Relaxed structures: amorphous SiO2/HfO2 with an oxide layer of 50% Li and 50% Nd

Each slab has the added oxide between SiO2 below and HfO2 above. Learned potentials melted, quenched and relaxed it. DFT then relaxed only its middle, for up to 12 steps.

A slab (Hf24Li4Nd4O104Si24), relaxed in r2SCAN:
160
Lattice="10.5 0 0 0 10.5 0 0 0 28" pbc="T T F"
O 7.074 5.351 5.095
O 8.519 3.264 5.166
O 4.987 6.878 5.255
O 9.658 9.838 5.286
O 0.181 1.954 5.434
O 0.359 4.674 5.446
O 5.812 2.971 5.533
O 2.232 6.563 5.524
O 10.15 7.222 5.457
O 7.643 7.976 5.535
O 3.707 4.437 5.569
Si 6.57 6.749 5.745
Si 7.146 3.866 5.763
Si 9.993 3.36 5.857
Si 3.713 6.039 5.917
Si 0.732 6.16 6.026
Si 9.18 8.419 5.962
Si 0.029 0.477 6.085
O 3.584 1.677 6.178
Si 4.358 3.107 6.266
O 1.559 10.446 6.294
Si 2.772 0.63 7.136
O 6.54 6.491 7.333
O 7.267 3.893 7.388
O 9.779 0.637 7.53
O 9.819 3.483 7.468
O 3.912 6.239 7.521
O 9.44 8.628 7.581
O 0.684 6.24 7.656
O 3.672 9.899 7.738
O 4.418 3.445 7.837
Si 8.556 4.02 8.343
Si 5.299 6.483 8.345
O 2.139 1.494 8.364
Si 9.726 9.904 8.606
O 8.817 5.601 8.666
Si 10.357 6.057 8.997
O 5.141 7.942 8.966
Si 4.162 9.207 9.154
Si 4.92 3.728 9.309
O 8.305 9.887 9.429
O 5.264 5.327 9.49
O 0.515 9.876 9.558
O 6.131 2.883 9.808
O 10.488 7.46 9.81
O 2.76 8.565 9.809
Si 2.442 1.947 9.909
O 8.648 3.426 9.867
O 0.682 5.037 9.931
O 5.357 10.153 9.902
O 3.619 3.079 10.132
Si 1.185 8.565 10.298
Si 6.986 9.828 10.418
O 1.165 2.594 10.623
O 2.897 0.673 10.816
Si 0.935 4.088 11.207
O 6.951 8.423 11.21
Si 8.537 4.029 11.415
O 7.261 0.495 11.462
O 8.129 5.595 11.505
Nd 5.519 1.888 11.679
O 0.942 8.395 11.859
O 2.203 4.685 12.043
Nd 8.983 7.682 12.016
O 10.068 3.971 12.062
Li 5.338 8.651 12.33
Si 2.886 0.205 12.439
O 7.517 3.181 12.375
Li 6.482 5.13 12.387
O 3.657 9.328 12.486
Li 8.229 1.306 12.803
O 4.846 4.046 12.803
Li 2.537 7.883 12.788
O 3.705 1.474 13.163
Si 3.396 4.697 13.19
O 1.529 0.409 13.289
O 3.748 6.307 13.528
O 8.315 9.543 13.828
O 6.436 0.994 14.021
O 9.214 7.086 14.176
O 5.818 8.712 14.244
O 6.818 5.669 14.312
O 2.752 3.839 14.422
Si 6.836 9.984 14.425
Hf 2.187 1.891 14.538
O 0.301 2.531 14.719
Nd 6.161 3.306 14.824
Hf 5.183 6.757 14.92
O 8.431 3.632 15.182
Hf 8.552 5.79 15.515
Hf 9.139 8.78 15.628
O 4.764 4.967 15.703
Si 9.845 3.135 15.807
O 7.333 10.028 16.039
O 10.479 10.212 15.986
O 3.112 1.478 16.243
O 7.453 7.39 16.273
O 10.108 7.094 16.393
O 10.198 4.59 16.537
O 3.969 7.393 16.537
O 6.646 2.05 17.031
O 9.94 2.232 17.173
Nd 3.281 5.053 17.339
O 6.952 5.069 17.284
Hf 10.297 0.339 17.824
Hf 6.74 0.17 17.851
O 9.252 9.031 17.868
O 1.847 3.333 18.102
Hf 6.894 6.942 18.139
O 5.821 8.8 18.114
Hf 3.25 1.875 18.166
Hf 0.091 7.52 18.238
O 1.855 8.474 18.176
O 4.61 3.459 18.294
Hf 3.852 8.195 18.317
Hf 6.72 3.443 18.422
Hf 10.461 3.994 18.511
O 1.57 0.727 18.737
O 4.916 0.68 18.716
O 1.179 5.79 18.709
O 4.898 6.38 18.746
O 8.423 0.713 18.761
O 8.715 6.411 18.782
O 8.582 3.686 18.983
O 3.283 2.18 20.371
O 6.788 2.177 20.371
O 10.285 2.18 20.374
O 3.282 7.431 20.373
O 6.787 7.427 20.368
O 10.288 7.428 20.368
O 3.286 4.901 20.568
O 6.786 4.9 20.561
O 10.287 4.9 20.57
O 6.787 10.149 20.564
O 3.285 10.153 20.57
O 10.285 10.151 20.565
Hf 1.534 0.767 20.857
Hf 5.037 0.765 20.853
Hf 8.536 0.766 20.855
Hf 1.537 6.016 20.857
Hf 5.036 6.015 20.852
Hf 8.537 6.014 20.851
Hf 3.286 3.428 21.957
Hf 6.786 3.429 21.954
Hf 10.285 3.429 21.961
Hf 3.285 8.679 21.958
Hf 6.787 8.677 21.954
Hf 10.285 8.678 21.954
O 1.536 2.134 22.332
O 5.035 2.132 22.326
O 8.536 2.134 22.331
O 1.534 7.384 22.331
O 5.038 7.381 22.327
O 8.537 7.383 22.324
O 1.536 4.577 22.384
O 5.037 4.574 22.379
O 8.532 4.577 22.381
O 1.533 9.826 22.382
O 5.037 9.824 22.381
O 8.535 9.825 22.381

A slab (Hf24Li4Nd4O104Si24), relaxed in r2SCAN:
160
Lattice="10.5 0 0 0 10.5 0 0 0 28" pbc="T T F"
O 1.726 0.815 5.067
O 8.563 4.352 5.121
O 8.873 7.211 5.2
O 9.904 9.843 5.188
O 4.494 1.259 5.266
O 7.326 1.817 5.391
O 9.898 2.016 5.425
O 2.766 3.223 5.448
Si 0.227 0.651 5.729
O 5.592 3.574 5.672
O 6.58 5.995 5.729
Si 2.967 1.622 5.759
Si 8.563 2.838 5.806
Si 8.208 5.837 5.777
Si 5.797 2.002 5.934
O 1.761 5.754 5.953
Si 9.53 8.482 6.016
Si 2.728 4.519 6.402
Si 5.654 4.928 6.538
O 0.451 7.987 6.57
O 4.114 5.325 6.663
Si 1.43 6.865 7.104
O 8.553 8.902 7.229
O 0.432 0.506 7.345
O 8.64 5.703 7.348
O 2.876 1.287 7.354
O 8.455 3.114 7.42
O 5.712 1.647 7.505
O 2.737 7.598 7.734
O 2.188 3.916 7.817
O 6.353 4.644 7.984
Si 7.969 4.474 8.194
Si 1.719 0.686 8.329
O 0.811 6.047 8.356
O 6.681 10.021 8.647
Si 8.082 9.222 8.727
Si 6.067 0.964 8.928
O 2.038 9.782 8.954
Si 1.627 4.795 9.059
Si 2.71 8.386 9.155
O 9.104 10.315 9.393
O 7.89 7.909 9.604
O 1.426 1.561 9.663
O 0.423 3.909 9.689
O 8.289 4.61 9.722
O 4.723 0.78 9.825
O 7.2 1.648 9.944
O 2.962 5.104 9.913
O 4.17 8.688 9.854
O 2.017 7.579 10.329
Si 8.493 0.757 10.539
Si 0.506 2.548 10.538
Nd 4.645 6.219 10.699
O 9.564 1.9 10.914
Si 4.368 10.066 10.855
Li 7.61 3.476 10.963
Nd 8.81 6.459 11.127
O 6.122 4.596 11.482
O 0.863 5.731 11.578
Si 1.226 7.338 11.744
O 5.604 9.479 11.701
O 10.328 8.06 11.778
O 8.04 10.337 11.798
O 3.268 0.016 11.922
O 1.16 3.037 11.967
O 7.223 7.598 12.438
Si 7.03 9.214 12.418
Li 3.071 2.056 12.573
Si 0.496 4.478 12.584
O 9.397 4.482 12.56
Si 5.421 4.352 12.923
O 4.317 5.602 12.89
O 2.34 7.501 12.908
O 4.628 2.969 13.189
O 1.333 4.749 13.939
O 6.771 9.477 13.999
Li 8.439 4.391 14.205
O 6.35 4.476 14.242
Nd 3.272 9.66 14.164
Hf 2.912 6.092 14.399
O 6.3 1.222 14.899
Nd 6.487 7.23 14.925
O 4.151 7.642 14.888
O 1.218 9.087 14.901
O 3.255 1.546 15.029
O 8.97 9.884 15.032
O 8.647 6.168 15.133
O 9.346 3.031 15.229
Hf 5.108 2.772 15.262
Li 0.602 3.613 15.309
Si 7.318 10.432 15.356
O 3.837 4.643 15.59
Si 10.365 9.445 15.726
O 1.898 6.428 16.206
O 6.587 9.336 16.402
O 0.543 0.134 16.722
O 7.873 0.829 16.692
O 10.216 8.097 16.7
O 3.227 9.918 16.717
Hf 8.466 2.739 16.837
O 6.562 3.437 16.767
Hf 2.638 1.348 16.918
O 1.65 3.3 16.947
Hf 9.015 6.412 16.934
O 7.043 6.706 17.15
Hf 2.24 8.272 17.202
O 4.32 2.296 17.362
Hf 2.852 5.055 17.39
O 9.526 4.54 17.64
O 3.76 7.146 17.873
Hf 7.06 10.162 18.263
O 9.595 1.899 18.384
O 4.417 4.843 18.549
O 8.862 9.566 18.544
Hf 5.708 3.292 18.63
Hf 0.454 3.373 18.656
Hf 5.639 6.649 18.668
Hf 0.047 10.481 18.712
O 1.446 8.884 18.892
O 1.61 1.543 18.966
O 1.631 4.979 19.039
O 6.731 1.556 19.069
O 6.44 8.457 19.126
O 6.81 4.984 19.158
O 0.284 3.3 20.758
O 5.534 3.3 20.764
O 0.282 6.801 20.759
O 5.531 6.802 20.765
O 0.281 10.299 20.759
O 5.53 10.301 20.765
O 2.812 3.301 20.958
O 8.061 3.301 20.962
O 2.81 6.8 20.958
O 8.059 6.804 20.962
O 2.809 10.301 20.959
O 8.058 10.302 20.962
Hf 1.698 1.551 21.242
Hf 6.947 1.552 21.25
Hf 1.699 5.049 21.243
Hf 6.949 5.051 21.248
Hf 1.697 8.55 21.243
Hf 6.946 8.552 21.252
Hf 4.284 3.299 22.348
Hf 9.536 3.3 22.346
Hf 4.282 6.799 22.349
Hf 9.535 6.801 22.346
Hf 4.281 10.3 22.349
Hf 9.534 10.3 22.346
O 0.329 1.551 22.714
O 5.578 1.55 22.721
O 0.33 5.048 22.714
O 5.579 5.05 22.719
O 0.33 8.551 22.717
O 5.577 8.55 22.724
O 3.137 1.551 22.771
O 8.389 1.552 22.775
O 3.138 5.051 22.773
O 8.391 5.053 22.774
O 3.137 8.55 22.77
O 8.39 8.553 22.775

A slab (Hf24Li4Nd4O104Si24), relaxed in r2SCAN:
160
Lattice="10.5 0 0 0 10.5 0 0 0 28" pbc="T T F"
O 0.976 9.902 5.045
O 9.453 1.031 5.053
O 2.692 1.472 5.065
O 3.424 9.337 5.238
O 3.265 4.152 5.288
O 4.354 6.725 5.311
O 9.105 8.671 5.252
O 8.498 3.562 5.434
Si 9.963 10.041 5.564
O 0.69 3.065 5.683
O 5.934 4.643 5.723
Si 2.359 10.477 5.66
Si 9.647 2.476 5.848
Si 2.338 2.895 5.815
O 8.193 6.123 5.778
Si 4.397 5.188 5.926
Si 4.208 8.184 6.058
Si 7.524 4.675 6.163
O 5.645 8.907 6.336
Si 8.807 7.499 6.385
O 10.143 7.243 7.248
O 9.979 10.101 7.186
O 2.252 0.192 7.292
O 9.347 2.107 7.411
O 2.799 2.696 7.372
O 3.351 7.867 7.411
O 7.481 0.161 7.538
O 3.961 5.355 7.494
O 7.769 8.031 7.492
Si 6.704 9.219 7.521
O 7.533 4.379 7.749
Si 9.003 0.622 7.968
Si 2.952 1.328 8.237
Si 3.072 6.487 8.246
O 1.5 6.109 8.38
O 4.458 0.77 8.5
Li 3.61 3.822 8.742
Si 0.144 6.947 8.766
O 5.926 9.097 8.907
Si 6.777 3.957 9.131
O 5.223 3.865 9.356
O 7.546 2.593 9.48
O 8.926 0.491 9.59
O 2.309 1.77 9.616
O 0.564 8.252 9.614
O 9.627 6.073 9.658
O 3.712 6.778 9.706
Si 5.179 10.316 9.653
O 7.22 5.108 10.187
Si 7.76 1.324 10.416
O 4.039 9.521 10.468
O 6.319 0.563 10.55
Si 8.593 5.648 10.853
Si 3.828 7.944 10.898
O 0.245 2.365 10.985
Li 5.259 5.091 10.974
O 1.19 10.371 10.978
Si 1.579 1.431 11.051
Si 0.98 8.787 11.111
O 2.344 7.997 11.557
O 9.286 4.426 11.693
O 8.342 1.853 11.845
O 8.073 6.782 11.832
O 5.051 7.435 11.772
Si 9.633 2.877 12.031
O 10.361 8.484 12.214
O 2.47 1.844 12.281
O 5.577 4.973 12.878
Hf 6.49 6.843 13.087
O 10.175 2.839 13.56
O 2.029 5.064 14.128
Li 0.161 5.231 14.061
Hf 10.052 8.613 14.139
Nd 2.342 2.875 14.239
O 7.943 8.105 14.185
O 4.719 2.332 14.47
O 7.399 5.532 14.461
Hf 6.024 3.989 14.566
O 5.199 7.611 14.631
O 1.417 8.64 14.727
O 9.85 0.003 14.845
O 7.535 2.726 15.09
O 5.381 10.226 15.151
Hf 9.303 1.865 15.258
O 10.044 6.674 15.265
Nd 2.797 6.826 15.329
Si 4.655 1.133 15.61
Hf 8.07 6.867 15.768
Si 5.414 8.73 15.808
O 3.047 1.019 15.943
O 0.613 2.692 16.035
O 5.025 4.864 16.038
O 6.695 8.25 16.727
O 4.136 8.587 16.787
Nd 1.287 10.038 16.787
O 1.749 5.049 16.922
O 5.399 1.614 16.951
Li 7.097 2.229 17.085
O 9.215 8.149 17.143
O 8.931 1.53 17.166
O 7.459 5.518 17.23
O 1.653 7.841 17.22
Si 0.735 3.75 17.252
O 9.899 4.657 17.413
Hf 0.096 6.728 17.613
Hf 5.551 5.131 17.98
O 3.92 6.425 18.394
O 2.739 10.09 18.538
O 1.416 3.215 18.634
O 4.132 3.773 18.634
Hf 7.747 8.159 18.657
Nd 4.037 1.413 18.752
Hf 2.608 5.006 18.835
Hf 3.863 8.566 18.834
O 6.662 3.611 18.901
Hf 8.445 4.651 18.961
O 7.88 10.059 18.979
O 0.263 10.409 19.039
Hf 9.178 1.032 19.092
O 9.095 6.634 19.131
O 6.302 6.725 19.244
O 5.247 9.908 19.236
O 1.167 6.39 19.303
O 9.36 3.028 19.484
O 2.375 1.365 20.862
O 7.625 1.364 20.863
O 2.374 4.858 20.86
O 7.624 4.861 20.864
O 2.373 8.363 20.857
O 7.622 8.362 20.862
O 5.096 1.359 21.051
O 10.347 1.367 21.058
O 5.096 4.856 21.056
O 10.345 4.862 21.056
O 5.095 8.358 21.054
O 10.345 8.363 21.058
Hf 0.964 3.115 21.346
Hf 6.214 3.109 21.344
Hf 0.959 6.612 21.341
Hf 6.21 6.608 21.345
Hf 0.961 10.114 21.344
Hf 6.212 10.11 21.344
Hf 3.628 1.358 22.445
Hf 8.877 1.364 22.449
Hf 3.625 4.856 22.445
Hf 8.877 4.861 22.448
Hf 3.623 8.357 22.442
Hf 8.873 8.361 22.448
O 2.333 3.113 22.821
O 7.582 3.112 22.821
O 2.329 6.613 22.813
O 7.579 6.615 22.82
O 2.331 10.11 22.817
O 7.58 10.112 22.82
O 4.775 3.105 22.87
O 10.025 3.115 22.874
O 4.77 6.606 22.869
O 10.021 6.611 22.87
O 4.772 10.108 22.867
O 10.022 10.114 22.869

A slab (Hf24Li4Nd4O104Si24), relaxed in r2SCAN:
160
Lattice="10.5 0 0 0 10.5 0 0 0 28" pbc="T T F"
O 9.097 1.572 5.015
O 8.231 4.339 5.104
O 7.171 6.848 5.105
O 8.261 9.441 5.161
O 0.413 10.182 5.404
Si 9.341 0.075 5.666
Si 8.939 3.014 5.807
O 5.529 4.785 5.776
Si 7.1 5.345 5.786
Si 7.196 8.347 5.793
O 5.653 8.899 5.811
O 3.192 10.084 5.756
O 5.599 0.946 5.989
O 2.897 3.779 6.228
O 10.487 3.394 6.318
Si 4.717 10.113 6.376
Si 1.708 10.411 6.388
O 1.726 1.472 6.827
O 7.702 2.66 6.831
Si 4.393 4.19 6.834
Si 1.526 3.075 6.892
Si 6.295 1.896 7.128
O 9.164 0.213 7.284
O 7.541 5.536 7.345
O 7.702 8.119 7.322
O 5.116 2.912 7.53
O 1.435 9.415 7.644
O 4.487 10.1 7.985
O 4.138 5.215 8.067
O 6.744 0.899 8.319
Si 7.386 6.855 8.289
O 1.603 3.578 8.425
Si 8.28 0.438 8.604
O 5.848 6.997 8.788
O 9.11 1.703 9.172
Si 4.9 5.822 9.321
Si 1.638 9.215 9.253
O 1.696 7.602 9.366
O 8.289 6.529 9.622
Si 4.551 10.312 9.564
O 8.002 9.771 9.668
O 5.765 4.557 9.849
Si 1.527 3.762 10.044
O 3.039 9.745 9.983
O 0.443 9.981 10.048
O 4.576 1.354 10.076
O 3.947 6.498 10.446
O 5.611 9.445 10.392
O 0.019 3.42 10.538
O 1.677 5.284 10.517
Si 9.258 2.43 10.582
Si 2.3 6.755 10.619
O 2.692 2.936 10.854
O 7.811 3.077 10.909
Si 6.493 3.954 11.148
Si 7.313 9.325 11.128
Si 8.126 6.506 11.279
Si 4.012 2.121 11.402
O 7.039 7.727 11.497
Si 10.225 10.304 11.498
O 9.606 1.301 11.664
O 8.985 9.29 11.756
O 5.307 3.109 11.929
O 7.061 5.299 11.887
O 2.079 7.619 11.932
O 9.425 6.495 12.155
Li 5.704 6.545 12.413
Nd 4.002 9.09 12.448
O 6.613 10.106 12.434
O 3.744 1.096 12.616
O 0.795 10.16 12.682
Nd 0.148 7.992 13.515
O 4.543 7.234 13.551
Li 5.697 2.204 13.895
Li 1.364 4.646 13.898
Si 7.013 10.176 14.023
O 2.625 3.264 14.209
Nd 1.992 0.811 14.44
O 7.397 1.245 14.35
O 2.773 9.115 14.361
O 8.408 9.424 14.38
O 1.473 6.397 14.508
O 5.798 9.627 14.917
Hf 3.192 7.254 15.038
O 0.063 2.004 15.261
Hf 9.187 0.543 15.406
Si 3.494 3.775 15.44
O 0.23 9.606 15.381
O 4.02 5.311 15.494
O 4.903 2.929 15.607
O 4.609 7.692 16.636
Nd 6.067 5.793 16.686
O 2.473 3.653 16.771
O 7.528 0.559 16.874
O 2.113 0.724 16.894
O 7.283 3.786 16.908
O 2.106 7.688 16.921
O 7.256 7.737 16.883
O 4.845 0.532 17.024
Hf 5.859 9.264 17.032
Hf 6.04 2.144 17.184
O 10.082 0.533 17.254
Hf 0.648 2.387 17.34
Li 0.717 5.917 17.262
O 10.206 4.228 17.409
O 10.02 7.364 17.353
Hf 0.615 9.085 17.358
Hf 3.359 0.564 18.449
O 4.542 5.691 18.402
O 4.536 2.55 18.479
Hf 8.552 3.92 18.49
Hf 3.366 7.513 18.462
Hf 8.451 7.686 18.504
Hf 3.248 4.154 18.627
O 4.464 9.23 18.635
Hf 8.608 0.513 18.653
O 9.721 2.264 18.855
O 7.621 5.783 18.857
O 9.699 9.294 18.895
O 7.14 9.364 18.925
O 7.186 2.222 18.978
O 1.966 2.342 18.995
O 2.002 5.797 18.99
O 1.965 9.354 18.952
O 3.119 0.552 20.65
O 8.371 0.56 20.657
O 3.121 4.056 20.651
O 8.371 4.05 20.657
O 3.121 7.554 20.655
O 8.37 7.554 20.656
O 0.592 0.554 20.846
O 5.843 0.556 20.846
O 0.594 4.056 20.848
O 5.843 4.053 20.85
O 0.592 7.555 20.849
O 5.844 7.554 20.85
Hf 1.708 2.305 21.132
Hf 6.961 2.304 21.142
Hf 1.709 5.806 21.138
Hf 6.958 5.803 21.14
Hf 1.708 9.305 21.136
Hf 6.958 9.306 21.137
Hf 4.372 0.553 22.235
Hf 9.624 0.554 22.24
Hf 4.371 4.052 22.238
Hf 9.624 4.053 22.241
Hf 4.373 7.553 22.239
Hf 9.623 7.554 22.24
O 3.078 2.305 22.605
O 8.329 2.307 22.62
O 3.078 5.805 22.613
O 8.329 5.806 22.612
O 3.078 9.308 22.61
O 8.328 9.308 22.61
O 0.272 2.303 22.661
O 5.519 2.302 22.664
O 0.27 5.804 22.664
O 5.519 5.803 22.664
O 0.27 9.305 22.664
O 5.519 9.304 22.661

A slab (Hf24Li4Nd4O104Si24), relaxed in r2SCAN:
160
Lattice="10.5 0 0 0 10.5 0 0 0 28" pbc="T T F"
O 8.393 4.509 5.08
O 8.244 7.063 5.07
O 7.973 9.884 5.154
O 0.347 5.81 5.291
O 7.394 2.097 5.422
O 5.726 4.216 5.555
O 3.001 4.612 5.584
Si 9.213 5.822 5.606
O 9.852 1.128 5.758
Si 8.248 0.815 5.931
Si 7.237 3.66 5.858
Si 8.273 8.459 5.911
O 0.649 3.451 6.001
Si 1.443 4.853 6.094
O 4.195 2.248 6.191
Si 4.308 3.884 6.278
O 9.821 8.393 6.348
Si 0.405 1.994 6.638
O 1.873 1.411 6.889
O 9.158 5.789 7.233
O 1.326 9.439 7.158
Si 3.43 1.327 7.279
O 7.431 8.527 7.327
O 3.8 10.243 7.383
O 7.784 0.582 7.484
O 7.485 3.846 7.471
O 1.698 5.361 7.625
Si 0.031 8.687 7.751
O 4.382 4.26 7.882
O 3.086 7.684 7.945
O 10.147 2.132 8.034
Si 2.68 9.255 8.006
Si 8.338 4.94 8.329
Si 7.905 9.722 8.365
Si 1.965 6.646 8.564
O 0.535 7.417 8.621
O 9.495 9.501 8.695
O 3.798 1.893 8.751
Li 7.004 1.943 8.983
Si 4.388 3.435 9.345
O 9.491 4.297 9.272
O 7.331 5.747 9.272
Si 9.734 2.691 9.51
O 2.37 9.772 9.48
O 7.015 9.813 9.685
O 5.667 7.537 10.03
O 5.728 2.747 10.059
O 4.826 5.018 10.062
O 2.362 6.518 10.148
O 8.406 2.176 10.242
O 3.007 3.528 10.307
Si 6.074 5.976 10.288
O 0.549 2.387 10.393
Si 6.036 8.961 10.697
O 4.715 9.895 10.851
Si 3.098 10.024 10.889
Si 2.021 2.46 10.998
O 2.641 0.998 11.356
Si 2.611 7.174 11.65
Li 3.859 4.754 11.654
O 6.519 5.634 11.841
O 2.503 8.806 11.773
Li 10.306 6.452 11.851
Nd 6.771 3.013 12.002
O 6.749 8.627 12.102
O 4.051 6.773 12.299
O 1.765 3.186 12.438
O 1.534 6.504 12.621
O 9.299 5.068 12.829
O 4.42 3.102 12.963
Li 10.338 3.587 13.005
O 9.552 7.674 13.225
Hf 5.867 7.001 13.376
O 7.812 1.13 13.452
Si 2.946 2.968 13.58
Si 9.163 6.24 13.922
Nd 8.155 9.293 13.947
O 2.365 1.545 14.221
O 7.601 6.583 14.365
O 5.891 8.775 14.529
O 9.676 2.658 14.566
O 2.501 4.085 14.658
O 4.798 6.081 14.777
Nd 2.357 6.486 14.778
O 0.565 9.87 14.763
Si 2.004 0.128 14.935
Si 8.335 1.815 14.853
O 3.211 9.589 14.927
O 10.23 5.963 15.193
O 7.046 2.692 15.393
O 8.759 0.601 15.975
Nd 0.91 3.011 16.02
Hf 4.886 9.444 16.174
O 1.571 0.694 16.488
O 4.024 1.089 16.487
O 3.768 7.643 16.545
O 6.316 0.322 16.739
Hf 5.241 6.199 16.726
O 1.314 7.786 16.659
Hf 5.559 2.341 16.767
O 4.629 4.174 16.79
Hf 0.237 9.521 16.827
O 1.849 5.112 16.951
O 6.203 8.006 17.044
O 9.289 8.051 17.003
O 9.788 4.07 17.239
Hf 0.077 6.178 17.237
O 7.084 5.644 17.34
Hf 7.843 0.557 17.975
O 7.167 2.473 18.105
Hf 2.912 0.832 18.191
O 1.868 2.64 18.236
Hf 8.152 4.266 18.207
Hf 3.18 4.215 18.258
Hf 7.731 7.603 18.267
Hf 2.766 7.921 18.322
O 4.127 9.597 18.342
O 9.767 0.002 18.383
O 1.604 9.631 18.464
O 4.155 6.128 18.578
O 4.433 2.466 18.662
O 9.19 5.98 18.774
O 1.183 6.699 19.014
O 7.374 9.489 19.005
O 6.645 6.862 19.829
O 8.995 7.977 20.05
O 8.456 3.815 20.154
O 3.277 4.35 20.291
O 5.908 0.968 20.399
O 8.615 1.073 20.428
O 5.805 4.415 20.409
O 3.345 7.82 20.415
Hf 9.702 9.88 20.365
O 3.295 0.971 20.45
O 0.523 4.443 20.633
Hf 10.354 6.439 20.616
Hf 4.785 2.697 20.786
Hf 4.891 6.23 20.816
Hf 9.953 2.641 20.893
O 0.595 0.784 20.958
Hf 4.692 9.909 21.129
O 0.617 8.387 21.163
Hf 7.466 7.652 21.488
O 5.49 8.178 21.618
Hf 7.377 4.343 21.811
O 8.77 6.076 21.824
Hf 2.071 4.446 21.936
O 8.205 9.551 21.927
Hf 7.245 1.03 21.964
Hf 2.17 1.166 22.097
Hf 2.311 7.792 22.073
O 3.418 2.767 22.326
O 6.139 2.782 22.294
O 6.34 6.017 22.313
O 3.496 6.058 22.335
O 8.614 2.7 22.446
O 1.041 6.201 22.377
O 0.94 2.776 22.498
O 2.872 9.747 22.521
O 5.629 0.087 22.704

A slab (Hf24Li4Nd4O104Si24), relaxed in r2SCAN:
160
Lattice="10.5 0 0 0 10.5 0 0 0 28" pbc="T T F"
O 4.413 2.258 5.042
O 3.94 5.146 5.092
O 2.058 3.404 5.231
O 4.41 7.723 5.346
O 5.436 10.142 5.433
O 2.868 0.084 5.503
O 1.858 6.798 5.501
Si 3.628 3.621 5.576
O 9.622 7.086 5.55
O 0.536 1.276 5.739
O 7.02 7.79 5.708
Si 4.308 0.776 5.79
Si 3.434 6.524 5.828
O 0.703 9.109 5.92
Si 5.616 8.594 5.997
O 10.113 3.799 6.071
Si 0.883 2.815 6.16
O 7.891 5.193 6.181
Si 0.564 7.515 6.178
Si 1.424 10.497 6.239
Si 8.194 6.815 6.301
Si 8.693 3.921 6.845
O 8.135 2.381 6.893
O 3.928 3.719 7.165
O 4.317 1.161 7.382
O 3.536 6.479 7.438
O 5.439 8.671 7.614
O 1.507 2.741 7.676
O 0.491 7.145 7.774
O 1.609 0.13 7.861
O 6.822 0.281 7.91
O 8.406 7.182 7.882
Si 4.563 2.6 8.119
Si 7.302 1.797 8.177
O 6.127 2.892 8.217
O 8.848 4.271 8.405
Si 1.221 1.483 8.663
Si 9.74 7.282 8.82
Si 6.03 9.64 8.764
O 10.136 1.733 8.939
Si 3.646 6.118 8.974
Si 9.27 3.067 9.517
O 7.959 2.034 9.649
O 4.028 2.824 9.618
O 9.667 8.753 9.625
O 4.971 10.47 9.642
O 2.584 5.28 9.659
O 4.929 6.679 9.693
O 6.758 8.594 9.783
O 10.035 6.271 10.006
Li 9.091 0.339 10.059
O 1.872 1.587 10.101
Li 0.88 5.006 10.089
Si 6.297 7.176 10.524
O 7.268 5.927 10.607
O 9.896 3.729 10.79
Si 3.095 2.338 10.854
O 1.387 8.323 10.898
Si 10.346 8.739 11.156
Si 4.622 10.353 11.223
O 3.819 8.992 11.421
O 10.17 10.336 11.541
O 3.833 1.161 11.662
O 2.671 3.429 11.951
Nd 9.018 5.583 12.006
O 6.034 10.352 12.04
O 5.946 7.483 12.064
Si 2.529 8.197 12.062
O 9.643 7.84 12.307
O 8.251 1.197 12.489
O 2.877 6.706 12.458
Si 9.758 0.712 12.916
Si 6.766 0.972 13.126
O 0.15 2.045 13.089
Nd 4.61 5.371 13.139
O 1.9 9.126 13.249
O 5.965 2.324 13.339
Hf 5.918 8.726 13.702
Hf 1.829 2.902 13.784
O 2.457 1.134 14.248
O 4.248 9.719 14.17
O 9.834 10.271 14.204
O 9.524 5.676 14.355
Si 2.704 10.017 14.39
O 6.819 10.465 14.38
O 4.921 7.168 14.473
O 3.446 4.008 14.635
O 7.418 7.799 14.743
Nd 9.732 7.988 14.757
O 6.064 4.806 14.957
O 0.996 4.015 15.219
Li 0.476 0.534 15.472
Nd 5.401 2.616 15.619
O 1.923 9.61 15.731
Hf 6.207 6.549 15.914
Hf 10.007 4.959 16.249
Hf 2.825 4.696 16.54
O 4.199 0.713 16.618
O 0.331 6.743 16.602
O 7.009 1.263 16.796
O 8.016 5.902 16.779
O 1.003 1.442 16.942
O 4.212 6.202 16.89
O 5.953 8.277 17.192
O 3.921 3.412 17.298
Hf 5.655 10.278 17.487
Hf 2.383 10.49 17.582
O 1.185 4.364 17.734
O 9.152 3.646 17.765
O 1.037 9.114 18.204
O 3.954 9.335 18.38
Hf 7.758 2.048 18.483
O 6.598 3.662 18.497
Hf 4.459 7.405 18.549
Hf 0.691 2.495 18.552
Hf 7.805 5.262 18.635
Hf 0.777 7.277 18.594
Li 4.712 3.178 19.02
O 2.599 6.58 19.016
O 6.188 0.813 19.121
O 2.333 1.327 19.101
O 9.575 1.341 19.08
O 9.569 6.245 19.12
O 6.116 6.313 19.081
O 0.82 2.422 20.75
O 4.322 2.42 20.748
O 7.822 2.42 20.748
O 0.82 7.672 20.757
O 4.32 7.67 20.752
O 7.825 7.669 20.755
O 0.823 5.146 20.95
O 4.322 5.146 20.948
O 7.824 5.144 20.948
O 0.823 10.395 20.947
O 4.323 10.394 20.945
O 7.827 10.393 20.947
Hf 2.573 1.009 21.233
Hf 6.075 1.007 21.232
Hf 9.574 1.009 21.234
Hf 2.572 6.261 21.24
Hf 6.074 6.258 21.239
Hf 9.573 6.26 21.241
Hf 0.822 3.673 22.336
Hf 4.322 3.67 22.334
Hf 7.823 3.67 22.334
Hf 0.823 8.925 22.34
Hf 4.324 8.923 22.336
Hf 7.825 8.922 22.338
O 2.575 2.378 22.703
O 6.073 2.378 22.701
O 9.57 2.377 22.706
O 2.578 7.629 22.712
O 6.07 7.63 22.707
O 9.571 7.627 22.716
O 2.572 4.819 22.763
O 6.073 4.819 22.761
O 9.573 4.818 22.764
O 2.572 10.071 22.76
O 6.075 10.071 22.759
O 9.575 10.069 22.763
